Relaxed structures: P4/mmm TaRu(101) on Fm-3m LuS(100)

6 cells of TaRu(101) on 6 of LuS(100), with [1-2-1] along [011]; the film is strained by +4.9% and −1.8% in the plane and −1.7% along its normal. The learned potential PET-MAD placed the film on the substrate, for up to three pairs of terminations. DFT then relaxed up to 6 Å on each side of the interface, with the rest of the substrate held and the rest of the film rigid, and the same atoms of each slab alone.

The interface (30 Lu, 36 Ru, 30 S and 36 Ta atoms), relaxed in r2SCAN+rVV10:
132
Lattice="7.5511 0 0 0 11.3267 0 0 0 38.4" pbc="T T F"
S 1.89 1.886 6.902
S 5.666 1.886 6.902
S 1.89 5.662 6.902
S 5.666 5.662 6.902
S 1.89 9.438 6.902
S 5.666 9.438 6.902
Lu 0.002 3.772 7.222
Lu 3.778 3.772 7.222
Lu 0.002 7.548 7.222
Lu 3.778 7.548 7.222
Lu 0.002 11.324 7.222
Lu 3.778 11.324 7.222
Lu 1.888 1.887 9.725
Lu 5.664 1.887 9.725
Lu 1.888 5.663 9.725
Lu 5.664 5.663 9.725
Lu 1.888 9.439 9.725
Lu 5.664 9.439 9.725
S 0 0.001 9.786
S 3.776 0.001 9.786
S 0 3.776 9.786
S 3.776 3.776 9.786
S 0 7.552 9.786
S 3.776 7.552 9.786
Lu 0 0 12.421
Lu 3.776 0 12.421
S 1.888 1.888 12.421
S 5.663 1.888 12.421
Lu 0 3.776 12.421
Lu 3.776 3.776 12.421
S 1.888 5.663 12.421
S 5.663 5.663 12.421
Lu 0 7.551 12.421
Lu 3.776 7.551 12.421
S 1.888 9.439 12.421
S 5.663 9.439 12.421
Lu 1.899 1.925 15.043
S 3.762 0.011 15.139
Lu 5.655 1.908 15.066
S 0.004 3.79 15.137
S 3.765 3.801 15.054
Lu 1.879 5.7 15.134
Lu 5.648 5.666 15.08
S 3.783 7.559 15.121
S 7.539 7.561 15.122
Lu 1.896 9.415 15.087
Lu 5.663 9.448 15.094
S 0.008 0.012 15.165
S 1.885 1.937 17.665
S 5.688 1.879 17.668
Lu 3.741 3.828 17.699
S 5.702 5.548 17.687
S 1.953 9.363 17.722
S 5.572 9.612 17.723
S 1.794 5.763 17.82
Lu 3.896 7.446 17.859
Lu 7.384 7.696 17.883
Lu 3.699 0.112 18.004
Lu 0.041 3.749 17.99
Lu 0.088 11.301 18.133
Ru 5.186 2.013 20.061
Ta 2.572 2.534 20.297
Ta 5.325 4.657 20.253
Ta 5.355 10.077 20.349
Ru 2.78 5.5 20.398
Ta 2.683 8.473 20.44
Ta 0.338 6.332 20.451
Ru 5.258 7.406 20.541
Ru 2.818 11.093 20.637
Ru 0.239 3.627 20.652
Ru 0.214 9.141 20.673
Ta 7.495 0.753 21.046
Ru 4.006 3.687 22.343
Ta 4.32 0.815 22.425
Ru 6.458 5.54 22.521
Ta 3.969 6.336 22.585
Ru 1.755 1.794 22.662
Ta 1.428 4.425 22.731
Ru 1.515 7.261 22.686
Ta 6.554 8.148 22.689
Ru 4.03 9.107 22.68
Ta 1.59 10.152 22.749
Ta 6.487 2.616 22.798
Ru 6.505 10.733 22.882
Ta 3.187 2.555 24.746
Ta 5.533 4.285 24.745
Ru 3.001 11.279 24.698
Ta 0.483 0.51 24.804
Ru 2.887 5.316 24.893
Ta 0.265 6.078 24.859
Ru 5.31 7.157 24.892
Ta 2.798 8.159 24.912
Ru 5.596 1.371 25.03
Ru 0.548 3.23 25.044
Ru 0.282 8.908 24.957
Ta 5.269 9.956 24.971
Ta 4.223 0.441 27.101
Ru 1.706 1.385 27.101
Ta 6.74 2.329 27.101
Ru 4.223 3.272 27.101
Ta 1.706 4.216 27.101
Ru 6.74 5.16 27.101
Ta 4.223 6.104 27.101
Ru 1.706 7.048 27.101
Ta 6.74 7.992 27.101
Ru 4.223 8.936 27.101
Ta 1.706 9.88 27.101
Ru 6.74 10.823 27.101
Ru 5.514 1.342 29.322
Ru 0.48 3.23 29.322
Ru 2.997 5.118 29.322
Ru 5.514 7.005 29.322
Ru 0.48 8.893 29.322
Ru 2.997 10.781 29.322
Ta 0.481 0.409 29.356
Ta 2.998 2.296 29.356
Ta 5.515 4.184 29.356
Ta 0.481 6.072 29.356
Ta 2.998 7.96 29.356
Ta 5.515 9.848 29.356
Ru 1.745 1.342 31.365
Ru 4.262 3.23 31.365
Ru 6.779 5.118 31.365
Ru 1.745 7.005 31.365
Ru 4.262 8.893 31.365
Ru 6.779 10.781 31.365
Ta 4.263 0.414 31.558
Ta 6.78 2.302 31.558
Ta 1.746 4.189 31.558
Ta 4.263 6.077 31.558
Ta 6.78 7.965 31.558
Ta 1.746 9.853 31.558

The strained slab of P4/mmm TaRu(101) alone (36 Ru and 36 Ta atoms), relaxed in r2SCAN+rVV10:
72
Lattice="7.5511 0 0 0 11.3267 0 0 0 25.6" pbc="T T F"
Ta 0.08 0.502 7.173
Ta 2.597 2.39 7.173
Ta 5.114 4.277 7.173
Ta 0.08 6.165 7.172
Ta 2.597 8.053 7.172
Ta 5.114 9.941 7.173
Ru 5.126 1.446 7.391
Ru 0.092 3.334 7.391
Ru 2.609 5.221 7.391
Ru 5.126 7.109 7.391
Ru 0.092 8.997 7.391
Ru 2.609 10.885 7.391
Ta 3.859 0.515 9.415
Ru 1.34 1.453 9.386
Ta 6.376 2.402 9.415
Ru 3.857 3.341 9.386
Ta 1.342 4.29 9.415
Ru 6.374 5.228 9.386
Ta 3.859 6.178 9.415
Ru 1.34 7.116 9.386
Ta 6.376 8.066 9.415
Ru 3.857 9.004 9.386
Ta 1.342 9.954 9.415
Ru 6.374 10.891 9.386
Ru 5.144 1.44 11.532
Ru 0.11 3.328 11.532
Ru 2.627 5.216 11.532
Ru 5.144 7.104 11.532
Ru 0.11 8.991 11.532
Ru 2.627 10.879 11.532
Ta 0.091 0.448 11.731
Ta 2.608 2.336 11.731
Ta 5.126 4.224 11.731
Ta 0.091 6.112 11.731
Ta 2.608 8 11.731
Ta 5.125 9.887 11.731
Ta 4.218 0.068 13.9
Ru 1.701 1.012 13.9
Ta 6.735 1.956 13.9
Ru 4.218 2.9 13.9
Ta 1.701 3.844 13.9
Ru 6.735 4.788 13.9
Ta 4.218 5.732 13.9
Ru 1.701 6.676 13.9
Ta 6.735 7.62 13.9
Ru 4.218 8.563 13.9
Ta 1.701 9.507 13.9
Ru 6.735 10.451 13.9
Ru 5.509 0.97 16.122
Ru 0.475 2.857 16.122
Ru 2.992 4.745 16.122
Ru 5.509 6.633 16.122
Ru 0.475 8.521 16.122
Ru 2.992 10.409 16.122
Ta 0.476 0.036 16.156
Ta 2.993 1.924 16.156
Ta 5.51 3.812 16.156
Ta 0.476 5.7 16.156
Ta 2.993 7.588 16.156
Ta 5.51 9.475 16.156
Ru 1.74 0.97 18.165
Ru 4.257 2.857 18.165
Ru 6.774 4.745 18.165
Ru 1.74 6.633 18.165
Ru 4.257 8.521 18.165
Ru 6.774 10.409 18.165
Ta 4.258 0.042 18.358
Ta 6.775 1.929 18.358
Ta 1.741 3.817 18.358
Ta 4.258 5.705 18.358
Ta 6.775 7.593 18.358
Ta 1.741 9.48 18.358
